Relaxed crystal structures

Ba2MgO3 (Fddd), relaxed in r2SCAN:
{"group": "Fddd", "origin": 2, "cell": {"a": 7.254, "b": 11.496, "c": 20.546}, "sites": [["Ba", "16g", 0.125, 0.125, 0.0408], ["Ba", "16g", 0.125, 0.125, 0.3799], ["Mg", "16g", 0.125, 0.125, 0.5466], ["O", "16e", 0.4327, 0.125, 0.125], ["O", "32h", 0.0803, 0.3963, 0.7237]]}

BaSr2O3 (Fddd), relaxed in r2SCAN:
{"group": "Fddd", "origin": 2, "cell": {"a": 7.488, "b": 10.577, "c": 22.451}, "sites": [["Sr", "16g", 0.125, 0.125, 0.0431], ["Sr", "16g", 0.125, 0.125, 0.3735], ["Ba", "16g", 0.125, 0.125, 0.5411], ["O", "16e", 0.364, 0.125, 0.125], ["O", "32h", 0.1309, 0.3815, 0.7054]]}

Ba2CaO3 (Fddd), relaxed in r2SCAN:
{"group": "Fddd", "origin": 2, "cell": {"a": 7.528, "b": 10.611, "c": 22.424}, "sites": [["Ba", "16g", 0.125, 0.125, 0.04], ["Ba", "16g", 0.125, 0.125, 0.3789], ["Ca", "16g", 0.125, 0.125, 0.543], ["O", "16e", 0.4032, 0.125, 0.125], ["O", "32h", 0.1136, 0.3634, 0.7145]]}
